Relaxed point defects in LiIn5Se8 (F-43m)

Each is one defect in a periodic cell, named by the atoms that it adds and removes. Nearby atoms may have rearranged, and its site needn't be the most stable one. Unless it was free, the lattice is the bulk crystal's, which may come from another functional.

One In vacancy (In24Li5Se40, net moment 1 μB), relaxed in r2SCAN+rVV10:
69
Lattice="0 -11.2868 0 11.2868 5.6434 5.6434 -5.6434 -5.6434 11.2868" pbc="T T T"
Se 1.301 -6.968 1.315
Se 1.563 -1.555 1.413
In 1.465 -4.311 1.575
Se 4.367 -7.688 3.597
In -1.363 -9.789 4.14
In 7.148 -7.209 4.051
In 1.447 -1.347 4.102
Se 4.215 -1.227 4.068
Se -1.417 -7.083 4.159
Se 7.291 1.394 4.244
Se -1.352 -12.612 4.308
Se 1.298 -9.975 4.323
Se 6.904 -4.401 4.326
Se 1.578 -4.097 4.256
In 4.227 -3.825 4.274
Li 0.111 -5.671 5.579
Li 5.73 0.042 5.673
Se 6.904 -6.951 6.862
Se -1.447 -4.156 6.907
Se -1.298 -9.926 6.988
In 1.522 -9.781 6.984
Se 4.386 -4.348 6.969
Se 7.194 -1.486 7.045
Se 1.344 -1.318 6.951
Se 9.978 1.335 6.983
In -1.459 -12.707 7.13
Se 4.235 -9.76 7.08
Se 1.598 -7.057 7.089
In 7.24 -4.173 7.123
Se 9.894 -4.229 7.066
In 9.922 -1.51 7.083
In 4.252 -7.098 7.422
In 8.425 2.818 8.444
In -2.854 -8.455 8.461
In 2.791 -2.828 8.482
In -1.382 -4.181 9.497
Se 1.467 -9.837 9.738
In 7.202 -1.492 9.728
Se -4.031 -15.523 9.842
In 4.145 -9.879 9.792
In 1.504 -7.164 9.801
Se 7.198 -4.188 9.811
In -4.104 -12.813 9.945
Se -1.38 -12.819 9.85
Se 4.397 -1.355 9.941
Se -4.257 -9.977 10.014
Se 4.203 -7.133 10.02
Se -1.274 -6.925 9.99
Se 1.295 -4.368 10.046
Se 6.919 1.303 9.973
Li 0.086 -11.318 11.26
Li -5.539 -5.675 11.286
Li 5.763 -5.606 11.325
Se 4.343 -9.976 12.603
Se 1.243 -6.916 12.593
Se 7.007 -1.258 12.551
Se 1.653 -12.697 12.653
In -1.436 -7.459 12.696
Se 4.227 -4.208 12.744
In 4.294 -1.517 12.8
In 7.115 1.552 12.772
Se -1.417 -10.061 12.89
Se 7.147 -7.069 12.853
In 1.517 -4.098 12.851
Se -1.269 -3.631 13.269
In 2.791 -8.464 14.105
In 4.296 -4.149 15.453
Se 4.212 -1.44 15.49
Se 4.356 -7.003 15.567
